Relaxed structures from a DFT study of these cases:
- Si on Rh's site in RhAl (Pm-3m)
- Si on Al's site in RhAl (Pm-3m)

They can include metastable forms and reference structures, such as a clean host or a free molecule. Learned potentials proposed many of the starting structures, and made any amorphous part.

A periodic cell (Al108Rh107Si), relaxed in r2SCAN:
216
Lattice="8.9369 8.9369 8.9369 -8.9369 8.9369 -8.9369 -8.9369 8.9369 8.9369" pbc="T T T"
Al -7.427 7.427 -7.427
Rh -5.951 5.951 -5.951
Rh -8.937 8.937 -5.965
Rh -5.954 8.937 -5.954
Al -4.468 4.468 -4.468
Al -4.468 7.449 -4.468
Al -7.452 7.452 -4.467
Al -10.421 10.421 -4.467
Al -7.452 10.421 -4.467
Al -4.468 10.425 -4.468
Rh -2.986 2.986 -2.986
Rh -5.958 5.958 -2.978
Rh -2.979 5.959 -2.979
Rh -8.937 8.937 -2.962
Rh -5.957 8.937 -2.977
Rh -2.979 8.937 -2.979
Rh -11.916 11.916 -2.978
Rh -8.937 11.916 -2.977
Rh -5.958 11.916 -2.978
Rh -2.979 11.915 -2.979
Al -1.51 1.51 -1.51
Al -4.469 4.469 -1.488
Al -1.485 4.47 -1.485
Al -7.448 7.448 -1.487
Al -4.468 7.447 -1.489
Al -1.489 7.449 -1.489
Al -10.426 10.426 -1.487
Al -7.448 10.426 -1.487
Al -4.468 10.426 -1.489
Al -1.489 10.424 -1.489
Al -13.405 13.405 -1.488
Al -10.426 13.405 -1.489
Al -7.447 13.405 -1.489
Al -4.469 13.405 -1.488
Al -1.485 13.404 -1.485
Si 0 0 0
Rh -2.983 2.983 0
Rh 0 2.971 0
Rh -5.958 5.958 0
Rh -2.979 5.96 0
Rh 0 5.975 0
Rh -8.937 8.937 0
Rh -5.957 8.937 0
Rh -2.98 8.937 0
Rh 0 8.937 0
Rh -11.915 11.915 0
Rh -8.937 11.917 0
Rh -5.958 11.915 0
Rh -2.979 11.913 0
Rh 0 11.899 0
Rh -14.891 14.891 0
Rh -11.913 14.894 0
Rh -8.937 14.894 0
Rh -5.96 14.894 0
Rh -2.983 14.891 0
Rh 0 14.902 0
Al -1.51 1.51 1.51
Al 1.51 1.51 1.51
Al -4.469 4.469 1.488
Al -1.485 4.47 1.485
Al 1.485 4.47 1.485
Al -7.448 7.448 1.487
Al -4.468 7.447 1.489
Al -1.489 7.449 1.489
Al 1.489 7.449 1.489
Al -10.426 10.426 1.487
Al -7.448 10.426 1.487
Al -4.468 10.426 1.489
Al -1.489 10.424 1.489
Al 1.489 10.424 1.489
Al -13.405 13.405 1.488
Al -10.426 13.405 1.489
Al -7.447 13.405 1.489
Al -4.469 13.405 1.488
Al -1.485 13.404 1.485
Al 1.485 13.404 1.485
Al -13.404 16.389 1.485
Al -10.424 16.385 1.489
Al -7.449 16.385 1.489
Al -4.47 16.389 1.485
Al -1.51 16.364 1.51
Rh -2.986 2.986 2.986
Rh 0 2.983 2.983
Rh 2.986 2.986 2.986
Rh -5.958 5.958 2.978
Rh -2.979 5.959 2.979
Rh 0 5.96 2.979
Rh 2.979 5.959 2.979
Rh -8.937 8.937 2.962
Rh -5.957 8.937 2.977
Rh -2.979 8.937 2.979
Rh 0 8.937 2.98
Rh 2.979 8.937 2.979
Rh -11.916 11.916 2.978
Rh -8.937 11.916 2.977
Rh -5.958 11.916 2.978
Rh -2.979 11.915 2.979
Rh 0 11.913 2.979
Rh 2.979 11.915 2.979
Rh -11.915 14.895 2.979
Rh -8.937 14.895 2.979
Rh -5.959 14.895 2.979
Rh -2.986 14.888 2.986
Rh 0 14.891 2.983
Rh -11.913 17.874 2.979
Rh -8.937 17.874 2.98
Rh -5.96 17.874 2.979
Rh -2.983 17.874 2.983
Al -4.468 4.468 4.468
Al -1.488 4.469 4.469
Al 1.488 4.469 4.469
Al 4.468 4.468 4.468
Al -4.468 7.449 4.468
Al -1.489 7.447 4.468
Al 1.489 7.447 4.468
Al 4.468 7.449 4.468
Al -7.452 7.452 4.467
Al -10.421 10.421 4.467
Al -7.452 10.421 4.467
Al -4.468 10.425 4.468
Al -1.489 10.426 4.468
Al 1.489 10.426 4.468
Al 4.468 10.425 4.468
Al -10.425 13.406 4.468
Al -7.449 13.406 4.468
Al -4.468 13.405 4.468
Al -1.488 13.405 4.469
Al 1.488 13.405 4.469
Al -10.426 16.384 4.468
Al -7.447 16.384 4.468
Al -4.469 16.385 4.469
Al -1.485 16.389 4.47
Al -10.426 19.363 4.468
Al -7.447 19.363 4.468
Al -4.469 19.362 4.469
Rh -5.951 5.951 5.951
Rh -2.978 5.958 5.958
Rh 0 5.958 5.958
Rh 2.978 5.958 5.958
Rh 5.951 5.951 5.951
Rh -8.937 8.937 5.965
Rh -5.954 8.937 5.954
Rh -2.977 8.937 5.957
Rh 0 8.937 5.957
Rh 2.977 8.937 5.957
Rh 5.954 8.937 5.954
Rh -8.937 11.92 5.954
Rh -5.951 11.923 5.951
Rh -2.978 11.916 5.958
Rh 0 11.915 5.958
Rh 2.978 11.916 5.958
Rh -8.937 14.897 5.957
Rh -5.958 14.896 5.958
Rh -2.979 14.895 5.959
Rh 0 14.894 5.96
Rh -8.937 17.874 5.957
Rh -5.958 17.874 5.958
Rh -2.979 17.874 5.96
Rh -8.937 20.85 5.957
Rh -5.958 20.852 5.958
Al -7.427 7.427 7.427
Al -1.487 7.448 7.448
Al 1.487 7.448 7.448
Al 7.427 7.427 7.427
Al -7.427 10.447 7.427
Al -1.487 10.426 7.448
Al 1.487 10.426 7.448
Al -4.468 13.406 7.449
Al -1.489 13.405 7.447
Al 1.489 13.405 7.447
Al -7.448 16.386 7.448
Al -4.468 16.384 7.447
Al -1.489 16.385 7.449
Al -7.448 19.361 7.448
Al -4.468 19.363 7.447
Al -4.467 7.452 7.452
Al 4.467 7.452 7.452
Al -4.467 10.421 7.452
Al 4.467 10.421 7.452
Al -7.452 13.407 7.452
Al -7.452 22.341 7.452
Rh -5.965 8.937 8.937
Rh -2.962 8.937 8.937
Rh 0 8.937 8.937
Rh 2.962 8.937 8.937
Rh 5.965 8.937 8.937
Rh -5.954 11.92 8.937
Rh -2.977 11.916 8.937
Rh 0 11.917 8.937
Rh 2.977 11.916 8.937
Rh -5.957 14.897 8.937
Rh -2.979 14.895 8.937
Rh 0 14.894 8.937
Rh -5.957 17.874 8.937
Rh -2.98 17.874 8.937
Rh -5.957 20.85 8.937
Al -4.467 10.421 10.421
Al -1.487 10.426 10.426
Al 1.487 10.426 10.426
Al 4.467 10.421 10.421
Al -4.468 13.406 10.425
Al -1.489 13.405 10.426
Al 1.489 13.405 10.426
Al -4.468 16.384 10.426
Al -1.489 16.385 10.424
Al -4.468 19.363 10.426
Rh -2.978 11.916 11.916
Rh 0 11.915 11.915
Rh 2.978 11.916 11.916
Rh -2.979 14.895 11.915
Rh 0 14.894 11.913
Rh -2.979 17.874 11.913
Al -1.488 13.405 13.405
Al 1.488 13.405 13.405
Al -1.485 16.389 13.404
Rh 0 14.891 14.891

A periodic cell (Al107Rh108Si), relaxed in r2SCAN:
216
Lattice="8.9369 8.9369 8.9369 -8.9369 8.9369 -8.9369 -8.9369 8.9369 8.9369" pbc="T T T"
Rh -5.957 5.964 -5.957
Rh -8.909 8.965 -5.986
Rh -5.986 8.965 -5.986
Al -4.468 4.469 -4.468
Al -7.447 7.449 -4.47
Al -4.472 7.451 -4.472
Al -10.424 10.426 -4.47
Al -4.47 10.426 -4.47
Al -7.447 10.426 -4.443
Rh -2.977 2.979 -2.977
Rh -5.958 5.959 -2.98
Rh -2.979 5.958 -2.979
Rh -8.938 8.936 -2.985
Rh -5.957 8.936 -2.985
Rh -2.98 8.937 -2.98
Rh -11.914 11.916 -2.98
Rh -8.938 11.917 -2.985
Rh -5.957 11.917 -2.985
Rh -2.98 11.916 -2.98
Al -1.488 1.489 -1.488
Al -4.468 4.469 -1.49
Al -1.486 4.465 -1.486
Al -7.447 7.447 -1.49
Al -4.468 7.447 -1.49
Al -1.49 7.447 -1.49
Al -10.427 10.426 -1.49
Al -7.447 10.426 -1.488
Al -4.468 10.426 -1.49
Al -1.49 10.426 -1.49
Al -13.404 13.405 -1.49
Al -10.427 13.406 -1.49
Al -7.447 13.406 -1.49
Al -4.468 13.406 -1.49
Al -1.49 13.405 -1.49
Rh 0.028 0.028 0.028
Rh -2.973 2.98 -0.001
Rh 0.028 2.951 0.028
Rh -5.958 5.958 0
Rh -2.977 5.956 0
Rh -0.001 5.951 -0.001
Rh -8.937 8.937 -0.002
Rh -5.958 8.937 -0.002
Rh -2.979 8.937 0
Rh 0 8.935 0
Rh -11.916 11.916 0
Rh -8.937 11.916 -0.002
Rh -5.958 11.916 -0.002
Rh -2.979 11.916 0
Rh 0 11.918 0
Rh -14.894 14.901 -0.001
Rh -11.917 14.896 0
Rh -8.937 14.895 0
Rh -5.958 14.895 0
Rh -2.977 14.896 0
Rh -0.001 14.901 -0.001
Si 1.489 1.489 1.489
Al -4.468 4.469 1.489
Al -1.488 4.467 1.489
Al 1.489 4.494 1.489
Al -7.447 7.448 1.489
Al -4.468 7.447 1.489
Al -1.49 7.447 1.489
Al 1.489 7.448 1.489
Al -10.426 10.426 1.489
Al -7.447 10.426 1.489
Al -4.469 10.426 1.489
Al -1.489 10.426 1.489
Al 1.489 10.426 1.489
Al -13.405 13.406 1.489
Al -10.427 13.406 1.489
Al -7.447 13.405 1.489
Al -4.468 13.406 1.489
Al -1.49 13.406 1.489
Al 1.489 13.404 1.489
Al -13.407 16.386 1.489
Al -10.427 16.384 1.489
Al -7.447 16.385 1.489
Al -4.468 16.384 1.489
Al -1.488 16.386 1.489
Al 1.489 16.359 1.489
Rh -2.973 2.98 2.98
Rh 0.028 2.951 2.951
Rh 2.951 2.951 2.951
Rh -5.958 5.958 2.979
Rh -2.977 5.956 2.979
Rh -0.001 5.951 2.98
Rh 2.98 5.951 2.98
Rh -8.937 8.937 2.981
Rh -5.958 8.937 2.981
Rh -2.979 8.937 2.979
Rh 0 8.935 2.979
Rh 2.979 8.935 2.979
Rh -11.916 11.916 2.979
Rh -8.937 11.916 2.981
Rh -5.958 11.916 2.981
Rh -2.979 11.916 2.979
Rh 0 11.918 2.979
Rh 2.979 11.918 2.979
Rh -11.917 14.896 2.979
Rh -8.937 14.895 2.979
Rh -5.958 14.895 2.979
Rh -2.977 14.896 2.979
Rh -0.001 14.901 2.98
Rh -11.922 17.873 2.98
Rh -8.939 17.874 2.979
Rh -5.956 17.874 2.979
Rh -2.973 17.873 2.98
Al -4.468 4.469 4.469
Al -1.486 4.465 4.465
Al 1.489 4.467 4.467
Al 4.465 4.465 4.465
Al -7.447 7.447 4.469
Al -4.468 7.447 4.469
Al -1.49 7.447 4.469
Al 1.489 7.447 4.469
Al 4.469 7.447 4.469
Al -10.427 10.426 4.469
Al -7.447 10.426 4.467
Al -4.468 10.426 4.469
Al -1.49 10.426 4.469
Al 1.489 10.426 4.468
Al 4.469 10.426 4.469
Al -10.427 13.406 4.469
Al -7.447 13.406 4.469
Al -4.468 13.406 4.469
Al -1.49 13.405 4.469
Al 1.489 13.406 4.469
Al -10.426 16.383 4.469
Al -7.447 16.384 4.469
Al -4.468 16.383 4.469
Al -1.486 16.387 4.465
Al -10.427 19.363 4.469
Al -7.447 19.363 4.468
Al -4.468 19.363 4.469
Rh -5.958 5.959 5.959
Rh -2.979 5.958 5.958
Rh 0 5.956 5.956
Rh 2.979 5.956 5.956
Rh 5.958 5.958 5.958
Rh -8.938 8.936 5.964
Rh -5.957 8.936 5.964
Rh -2.98 8.937 5.959
Rh 0 8.937 5.958
Rh 2.979 8.937 5.958
Rh 5.959 8.937 5.959
Rh -8.938 11.917 5.964
Rh -5.957 11.917 5.964
Rh -2.98 11.916 5.959
Rh 0 11.916 5.958
Rh 2.979 11.916 5.958
Rh -8.937 14.893 5.959
Rh -5.958 14.893 5.959
Rh -2.979 14.895 5.958
Rh 0 14.896 5.956
Rh -8.937 17.873 5.958
Rh -5.958 17.873 5.958
Rh -2.977 17.874 5.956
Rh -8.937 20.853 5.958
Rh -5.958 20.853 5.958
Al -7.447 7.449 7.449
Al -1.49 7.447 7.447
Al 1.489 7.447 7.447
Al 4.469 7.447 7.447
Al -7.447 10.426 7.422
Al -4.47 10.426 7.449
Al -1.49 10.426 7.447
Al 1.489 10.426 7.448
Al 4.469 10.426 7.447
Al -7.447 13.403 7.449
Al -1.49 13.406 7.447
Al 1.489 13.406 7.447
Al -7.447 16.384 7.447
Al -4.468 16.384 7.447
Al -1.49 16.383 7.447
Al -7.447 19.363 7.448
Al -4.468 19.363 7.447
Al -7.447 22.343 7.447
Al -4.472 7.451 7.451
Al 7.451 7.451 7.451
Al -4.472 13.402 7.451
Rh -2.985 8.936 8.936
Rh -0.002 8.937 8.937
Rh 2.981 8.937 8.937
Rh 5.964 8.936 8.936
Rh -2.985 11.917 8.936
Rh -0.002 11.916 8.937
Rh 2.981 11.916 8.937
Rh -5.957 14.888 8.936
Rh -2.98 14.893 8.937
Rh 0 14.895 8.937
Rh -5.958 17.872 8.937
Rh -2.979 17.873 8.937
Rh -5.958 20.854 8.937
Rh -5.986 8.965 8.965
Rh -5.986 11.888 8.965
Al -4.443 10.426 10.426
Al -1.488 10.426 10.426
Al 1.489 10.426 10.426
Al 4.467 10.426 10.426
Al 7.422 10.426 10.426
Al -4.47 13.403 10.426
Al -1.49 13.406 10.426
Al 1.489 13.405 10.426
Al -4.468 16.384 10.426
Al -1.49 16.384 10.426
Al -4.469 19.363 10.426
Rh -2.985 11.917 11.917
Rh -0.002 11.916 11.916
Rh 2.981 11.916 11.916
Rh -2.98 14.893 11.916
Rh 0 14.895 11.916
Rh -2.979 17.873 11.916
Al -1.49 13.406 13.406
Al 1.489 13.406 13.406
Al -1.49 16.383 13.405
Rh 0 14.896 14.896
